Relaxed structures: Pm-3m PrHg(100) on Cmc21 Sr2Nb2O7(010)

3 cells of PrHg(100) on 2 of Sr2Nb2O7(010), with [010] along [100]; the film is strained by +3.5% and −0.4% in the plane and −3.0% along its normal. The learned potential PET-MAD placed the film on the substrate, for up to three pairs of terminations. DFT then relaxed up to 6 Å on each side of the interface, with the rest of the substrate held and the rest of the film rigid, and the same atoms of each slab alone.

The interface (12 Hg, 16 Nb, 56 O, 12 Pr and 16 Sr atoms), relaxed in r2SCAN+rVV10:
112
Lattice="3.9609 0 0 0 11.4264 0 0 0 53.76" pbc="T T F"
O 0.002 1.044 6.912
O 0.002 6.757 6.912
O 0.003 3.892 7.289
O 0.003 9.605 7.289
Sr 1.982 2.408 7.601
Sr 1.982 8.121 7.601
Nb 0.004 5.456 8.183
Nb 0.004 11.169 8.183
O 1.982 5.666 8.565
O 1.982 11.379 8.565
O 0.002 1.749 9.592
O 0.002 7.462 9.592
O 0.002 4.607 10.137
O 0.002 10.32 10.137
Nb 0.012 2.877 11.047
Nb 0.012 8.59 11.047
Sr 1.985 0.021 11.199
Sr 1.985 5.734 11.199
O 1.982 2.993 11.282
O 1.982 8.706 11.282
O 0 1.424 12.389
O 0 7.137 12.389
O 0 4.28 12.805
O 0 9.994 12.805
O 1.98 0.142 13.9
O 1.98 5.855 13.9
Sr 1.98 2.875 13.974
Sr 1.98 8.588 13.974
Nb 0 0.006 14.151
Nb 0 5.72 14.151
O 0 1.74 15.069
O 0 7.453 15.069
O 0 4.558 15.571
O 0 10.271 15.571
O 1.98 2.883 16.624
O 1.98 8.596 16.624
Nb 0 2.689 16.926
Nb 0 8.402 16.926
O 0 1.18 17.938
O 0 6.893 17.938
Sr 1.98 5.352 18.094
Sr 1.98 11.065 18.094
O 0 3.9 18.339
O 0 9.613 18.339
O 1.98 1.043 20.18
O 1.98 6.756 20.18
Sr 0 2.495 20.425
Sr 0 8.209 20.425
O 1.98 4.036 20.582
O 1.98 9.749 20.582
Nb 1.98 5.546 21.593
Nb 1.98 11.259 21.593
O 0 0.026 21.896
O 0 5.739 21.896
O 1.98 1.701 22.948
O 1.98 7.414 22.948
O 1.98 4.597 23.451
O 1.98 10.31 23.451
Nb 1.98 2.863 24.369
Nb 1.98 8.576 24.369
Sr 0 0.018 24.545
Sr 0 5.731 24.545
O 0 2.998 24.62
O 0 8.712 24.62
O 1.98 1.424 25.715
O 1.98 7.137 25.715
O 1.98 4.28 26.131
O 1.98 9.994 26.131
Nb 1.98 0.118 27.309
O 3.96 0.157 27.337
Sr 3.96 2.998 27.305
O 3.961 5.844 27.347
Sr 3.96 8.633 27.286
Nb 1.98 5.817 27.367
O 1.979 1.728 28.503
O 1.98 7.462 28.504
O 1.979 4.551 28.911
O 1.979 10.329 28.939
O 3.959 2.855 30.001
O 3.96 8.697 29.983
Sr 3.959 0.129 30.107
Nb 1.979 2.941 30.213
Nb 1.979 8.735 30.198
Sr 3.959 5.775 30.424
O 1.979 1.298 31.301
O 1.979 7.119 31.306
O 1.977 4.271 31.572
O 1.979 9.851 31.78
Pr 1.977 0.257 33.383
Pr 1.977 7.999 33.459
Pr 1.969 4.103 33.822
Hg 3.953 2.079 35.331
Hg 3.955 6.155 35.256
Hg 3.959 9.85 35.348
Pr 1.974 0.29 37.307
Pr 1.972 4.121 37.329
Pr 1.976 7.923 37.287
Hg 3.955 2.205 39.178
Hg 3.955 6.014 39.178
Hg 3.955 9.823 39.178
Pr 1.974 0.301 41.033
Pr 1.974 4.109 41.033
Pr 1.974 7.918 41.033
Hg 0.003 2.207 42.989
Hg 0.003 6.016 42.989
Hg 0.003 9.824 42.989
Pr 1.981 0.291 44.928
Pr 1.981 4.1 44.928
Pr 1.981 7.909 44.928
Hg 0.002 2.194 46.679
Hg 0.002 6.003 46.679
Hg 0.002 9.812 46.679

The strained slab of Pm-3m PrHg(100) alone (12 Hg and 12 Pr atoms), relaxed in r2SCAN+rVV10:
24
Lattice="3.9609 0 0 0 11.4264 0 0 0 26.88" pbc="T T F"
Pr 1.946 0.261 7.098
Pr 1.946 4.069 7.098
Pr 1.946 7.878 7.098
Hg 3.925 2.165 8.66
Hg 3.925 5.974 8.66
Hg 3.925 9.783 8.66
Pr 1.939 0.262 10.705
Pr 1.939 4.071 10.705
Pr 1.939 7.88 10.705
Hg 3.919 2.167 12.528
Hg 3.919 5.976 12.528
Hg 3.919 9.785 12.528
Pr 1.938 0.263 14.384
Pr 1.938 4.072 14.384
Pr 1.938 7.881 14.384
Hg 3.928 2.169 16.339
Hg 3.928 5.978 16.339
Hg 3.928 9.787 16.339
Pr 1.945 0.254 18.279
Pr 1.945 4.062 18.279
Pr 1.945 7.871 18.279
Hg 3.927 2.156 20.029
Hg 3.927 5.965 20.029
Hg 3.927 9.774 20.029
